Relaxed surfaces of Al5Co4Li3 (P4/mmm)

Miller indices refer to the conventional cell with roughly a = 2.9 Å, c = 19.2 Å. A slab's termination, or an adsorbate's site, needn't be the most stable one. Unless it was free, the lattice is the bulk crystal's, which may come from another functional.

A (001) slab (10 Al, 8 Co and 6 Li atoms), relaxed in r2SCAN with the first 12 atoms held:
24
Lattice="2.8705 0 0 0 5.6176 0 0 0 31.618" pbc="T T F"
Co 1.435 1.404 12.676
Co 1.435 4.213 12.676
Al 0 0 14.119
Al 0 2.809 14.119
Co 1.435 1.404 15.539
Co 1.435 4.213 15.539
Al 0 0 16.954
Al 0 2.809 16.954
Co 1.435 1.404 18.369
Co 1.435 4.213 18.369
Al 0 0 19.788
Al 0 2.809 19.788
Li 0 0 7.038
Li 0 2.809 7.038
Li 1.435 1.404 9.309
Li 1.435 4.213 9.309
Al 0 0 11.28
Al 0 2.809 11.28
Co 1.435 1.404 21.212
Co 1.435 4.213 21.212
Al 0 0 22.632
Al 0 2.809 22.632
Li 1.435 1.404 24.547
Li 1.435 4.213 24.547

A (104) slab (30 Al, 24 Co and 18 Li atoms, net moment 0.5 μB), relaxed in r2SCAN with the first 30 atoms held:
72
Lattice="2.8705 0 0 0 22.8068 0 0 0 28.4712" pbc="T T F"
Co 1.435 6.379 11.488
Al 0 14.621 11.664
Li 1.435 17.021 11.919
Al 0 8.302 12.013
Li 0 19.706 12.013
Li 1.435 22.39 12.107
Al 0 1.984 12.362
Co 1.435 10.225 12.538
Co 1.435 3.888 12.898
Al 0 12.152 13.061
Al 0 5.836 13.409
Co 1.435 14.1 13.572
Co 1.435 7.762 13.932
Al 0 16.004 14.108
Li 1.435 18.405 14.363
Al 0 9.686 14.457
Li 0 21.089 14.457
Li 1.435 0.967 14.552
Al 0 3.367 14.807
Co 1.435 11.609 14.982
Co 1.435 5.272 15.342
Al 0 13.536 15.505
Al 0 7.219 15.854
Co 1.435 15.484 16.017
Co 1.435 9.146 16.377
Al 0 17.388 16.552
Li 1.435 19.789 16.807
Al 0 11.07 16.902
Li 0 22.473 16.902
Li 1.435 2.35 16.996
Li 1.435 12.711 6.806
Li 0 15.843 7.044
Li 1.435 19.61 7.015
Al 0 5.693 7.211
Al 0 22.139 7.336
Co 1.435 7.503 7.694
Co 1.435 1.071 8.122
Al 0 9.426 8.14
Al 0 3.014 8.483
Co 1.435 11.263 8.77
Co 1.435 4.958 9.011
Al 0 13.158 9.168
Li 0 18.117 9.304
Li 1.435 15.501 9.509
Li 1.435 20.954 9.535
Al 0 6.933 9.581
Al 0 0.595 9.946
Co 1.435 8.843 10.115
Co 1.435 2.526 10.471
Al 0 10.768 10.634
Al 0 4.449 10.954
Co 1.435 12.726 11.143
Al 0 4.783 17.283
Co 1.435 12.996 17.389
Co 1.435 6.686 17.784
Al 0 14.91 17.976
Al 0 8.647 18.302
Co 1.435 16.835 18.448
Co 1.435 10.572 18.799
Al 0 18.741 18.978
Al 0 12.462 19.264
Li 1.435 21.149 19.346
Li 1.435 3.92 19.505
Li 0 1.075 19.561
Al 0 6.343 19.769
Co 1.435 14.301 19.947
Co 1.435 8.233 20.221
Al 0 16.27 20.437
Al 0 10.145 20.805
Co 1.435 18.196 20.811
Co 1.435 12.26 21.23
Al 0 19.947 21.484

A (106) slab (30 Al, 24 Co and 18 Li atoms, net moment 1 μB), relaxed in r2SCAN with the first 24 atoms held:
72
Lattice="2.8705 0 0 0 26.0372 0 0 0 25.9888" pbc="T T F"
Al 0 1.131 11.312
Co 1.435 3.103 11.481
Li 1.435 24.763 11.513
Al 0 5.112 11.617
Co 1.435 7.102 11.769
Al 0 9.09 11.924
Li 0 22.109 11.924
Co 1.435 11.078 12.078
Al 0 13.069 12.23
Li 1.435 19.455 12.335
Co 1.435 15.078 12.367
Al 0 17.049 12.536
Al 0 2.949 13.453
Co 1.435 4.921 13.622
Li 1.435 0.544 13.654
Al 0 6.93 13.758
Co 1.435 8.92 13.91
Al 0 10.908 14.065
Li 0 23.927 14.065
Co 1.435 12.896 14.22
Al 0 14.887 14.372
Co 1.435 16.896 14.508
Li 1.435 21.273 14.476
Al 0 18.867 14.677
Al 0 23.722 6.854
Li 1.435 21.223 7.002
Al 0 1.507 7.287
Co 1.435 25.58 7.28
Co 1.435 3.475 7.513
Li 0 18.27 7.514
Al 0 5.451 7.596
Co 1.435 7.412 7.824
Al 0 9.384 7.88
Li 1.435 15.607 8.021
Co 1.435 11.322 8.158
Al 0 13.226 8.233
Li 1.435 22.95 9.235
Al 0 25.395 9.168
Co 1.435 1.326 9.378
Al 0 3.307 9.47
Li 0 20.241 9.592
Co 1.435 5.286 9.658
Al 0 7.266 9.776
Co 1.435 9.241 9.959
Al 0 11.218 10.099
Li 1.435 17.576 10.139
Co 1.435 13.237 10.247
Al 0 15.195 10.366
Al 0 4.803 15.623
Co 1.435 6.761 15.742
Li 1.435 2.422 15.85
Al 0 8.78 15.89
Co 1.435 10.757 16.029
Al 0 12.733 16.213
Co 1.435 14.712 16.331
Li 0 25.794 16.396
Al 0 16.691 16.519
Co 1.435 18.673 16.611
Al 0 20.641 16.821
Li 1.435 23.085 16.754
Al 0 6.772 17.756
Co 1.435 8.676 17.831
Li 1.435 4.392 17.968
Al 0 10.614 18.108
Co 1.435 12.587 18.165
Al 0 14.547 18.392
Li 0 1.728 18.475
Co 1.435 16.523 18.476
Al 0 18.491 18.702
Co 1.435 20.456 18.709
Li 1.435 24.812 18.987
Al 0 22.314 19.135

A (102) slab (20 Al, 16 Co and 12 Li atoms, net moment 6.9 μB), relaxed in r2SCAN with the first 16 atoms held:
48
Lattice="2.8705 0 0 0 20.6271 0 0 0 24.4844" pbc="T T F"
Co 1.435 18.424 10.704
Al 0 2.295 10.891
Li 0 12.608 10.891
Co 1.435 6.793 11.077
Li 1.435 15.194 11.619
Al 0 20.195 11.663
Co 1.435 4.039 11.857
Al 0 8.516 12.049
Al 0 17.466 12.435
Co 1.435 1.316 12.628
Al 0 5.787 12.822
Li 1.435 10.788 12.866
Co 1.435 19.189 13.407
Al 0 3.06 13.594
Li 0 13.373 13.594
Co 1.435 7.558 13.78
Li 1.435 8.051 6.991
Al 0 16.163 6.964
Co 1.435 20.155 7.171
Al 0 4.361 7.541
Li 0 11.174 7.915
Co 1.435 17.874 7.918
Al 0 1.461 8.094
Co 1.435 5.986 8.438
Li 1.435 14.373 8.668
Al 0 19.471 9.044
Co 1.435 3.206 9.094
Al 0 7.71 9.325
Al 0 16.735 9.628
Co 1.435 0.573 9.928
Al 0 5.007 10.138
Li 1.435 9.972 10.16
Al 0 0.348 14.347
Li 1.435 16.01 14.324
Co 1.435 4.782 14.557
Al 0 9.247 14.856
Al 0 18.272 15.159
Co 1.435 2.149 15.391
Al 0 6.511 15.441
Li 1.435 11.609 15.817
Co 1.435 19.996 16.046
Al 0 3.893 16.391
Co 1.435 8.108 16.566
Li 0 14.808 16.569
Al 0 0.994 16.943
Co 1.435 5.826 17.313
Al 0 9.819 17.52
Li 1.435 17.931 17.494

A (104) slab (30 Al, 24 Co and 18 Li atoms, net moment 4 μB), relaxed in r2SCAN:
72
Lattice="2.8705 0 0 0 22.8068 0 0 0 28.3779" pbc="T T F"
Co 1.435 6.455 7.213
Al 0 21.796 7.26
Al 0 8.499 7.545
Li 1.435 10.94 7.693
Co 1.435 0.755 7.798
Li 0 13.766 7.776
Li 1.435 16.798 7.94
Al 0 2.64 8.153
Al 0 19.183 8.412
Co 1.435 4.579 8.627
Co 1.435 21.017 9.085
Al 0 6.442 9.243
Co 1.435 8.398 9.575
Al 0 0.197 9.668
Al 0 10.31 9.984
Co 1.435 2.129 10.148
Li 1.435 12.673 10.142
Li 0 15.404 10.212
Al 0 4.046 10.6
Li 1.435 18.163 10.553
Al 0 20.546 11.004
Co 1.435 5.985 11.122
Al 0 7.942 11.534
Co 1.435 22.456 11.602
Co 1.435 9.913 11.944
Al 0 1.614 12.074
Al 0 11.829 12.421
Co 1.435 3.553 12.542
Li 1.435 14.234 12.644
Li 0 16.919 12.84
Al 0 5.49 13.016
Li 1.435 19.578 13.183
Co 1.435 7.452 13.454
Al 0 21.969 13.513
Al 0 9.405 13.903
Co 1.435 1.081 14.024
Co 1.435 11.372 14.353
Al 0 3.048 14.475
Co 1.435 5.001 14.924
Al 0 13.291 14.865
Li 1.435 15.682 15.195
Al 0 6.963 15.362
Li 0 18.341 15.538
Li 1.435 21.026 15.734
Co 1.435 8.9 15.836
Al 0 0.625 15.957
Al 0 10.839 16.304
Co 1.435 2.54 16.434
Al 0 4.511 16.844
Co 1.435 12.804 16.776
Co 1.435 6.469 17.255
Al 0 14.714 17.374
Al 0 8.407 17.778
Li 1.435 17.097 17.825
Co 1.435 10.325 18.23
Li 0 19.856 18.166
Li 1.435 22.587 18.236
Al 0 2.143 18.394
Al 0 12.256 18.71
Co 1.435 4.056 18.803
Al 0 6.011 19.135
Co 1.435 14.243 19.293
Co 1.435 7.875 19.751
Al 0 16.077 19.966
Al 0 9.814 20.225
Li 1.435 18.462 20.438
Co 1.435 11.698 20.58
Li 0 21.494 20.602
Li 1.435 1.514 20.685
Al 0 3.954 20.833
Al 0 13.464 21.118
Co 1.435 5.998 21.165

A (1 0 10) slab (40 Al, 32 Co and 24 Li atoms, net moment 0.4 μB), relaxed in r2SCAN with the first 54 atoms held:
96
Lattice="2.8705 0 0 0 34.3927 0 0 0 29.7714" pbc="T T F"
Li 1.435 8.211 11.395
Co 1.435 28.848 11.393
Al 0 16.716 11.527
Al 0 26.869 11.761
Li 1.435 0.981 11.893
Co 1.435 14.736 11.895
Co 1.435 24.903 12.109
Al 0 12.785 12.223
Li 0 5.743 12.454
Al 0 22.939 12.454
Al 0 33.093 12.686
Co 1.435 20.976 12.8
Li 1.435 10.505 13.016
Co 1.435 31.142 13.013
Al 0 19.01 13.148
Al 0 29.163 13.381
Li 1.435 3.275 13.514
Co 1.435 17.03 13.516
Co 1.435 27.197 13.73
Al 0 15.079 13.844
Li 0 8.037 14.075
Al 0 25.233 14.075
Al 0 0.995 14.307
Co 1.435 23.269 14.42
Li 1.435 12.799 14.637
Co 1.435 33.436 14.634
Al 0 21.304 14.769
Al 0 31.456 15.002
Li 1.435 5.569 15.135
Co 1.435 19.324 15.137
Co 1.435 29.491 15.351
Al 0 17.373 15.465
Li 0 10.331 15.696
Al 0 27.527 15.696
Al 0 3.288 15.928
Co 1.435 25.563 16.041
Co 1.435 1.337 16.255
Li 1.435 15.093 16.258
Al 0 23.597 16.39
Al 0 33.75 16.623
Li 1.435 7.862 16.755
Co 1.435 21.618 16.758
Co 1.435 31.784 16.972
Al 0 19.667 17.086
Li 0 12.625 17.317
Al 0 29.821 17.317
Al 0 5.582 17.549
Co 1.435 27.857 17.662
Co 1.435 3.631 17.876
Li 1.435 17.387 17.879
Al 0 25.891 18.011
Al 0 1.652 18.244
Li 1.435 10.156 18.376
Co 1.435 23.912 18.379
Li 1.435 28.326 7.035
Al 0 26.076 7.855
Co 1.435 24.19 8.24
Al 0 22.231 8.473
Li 1.435 30.715 8.63
Co 1.435 20.291 8.899
Al 0 18.327 9.174
Al 0 28.474 9.407
Co 1.435 16.384 9.589
Al 0 14.413 9.846
Co 1.435 26.536 9.825
Al 0 24.548 10.151
Co 1.435 12.494 10.338
Li 1.435 33.088 10.269
Al 0 10.58 10.493
Co 1.435 22.596 10.517
Li 0 3.444 10.801
Al 0 20.635 10.827
Al 0 30.806 11.034
Co 1.435 18.684 11.207
Co 1.435 34.075 18.564
Al 0 21.97 18.71
Al 0 32.125 18.945
Li 0 14.908 18.988
Al 0 7.787 19.276
Co 1.435 30.164 19.256
Co 1.435 5.873 19.436
Li 1.435 19.692 19.549
Al 0 28.215 19.622
Al 0 3.954 19.925
Co 1.435 26.234 19.951
Co 1.435 1.983 20.182
Al 0 24.316 20.356
Al 0 0.04 20.597
Li 0 17.297 20.659
Co 1.435 32.469 20.873
Li 1.435 22.105 21.095
Al 0 30.528 21.298
Co 1.435 28.567 21.535
Al 0 26.678 21.932
Li 0 19.737 22.207
Li 1.435 24.386 22.751
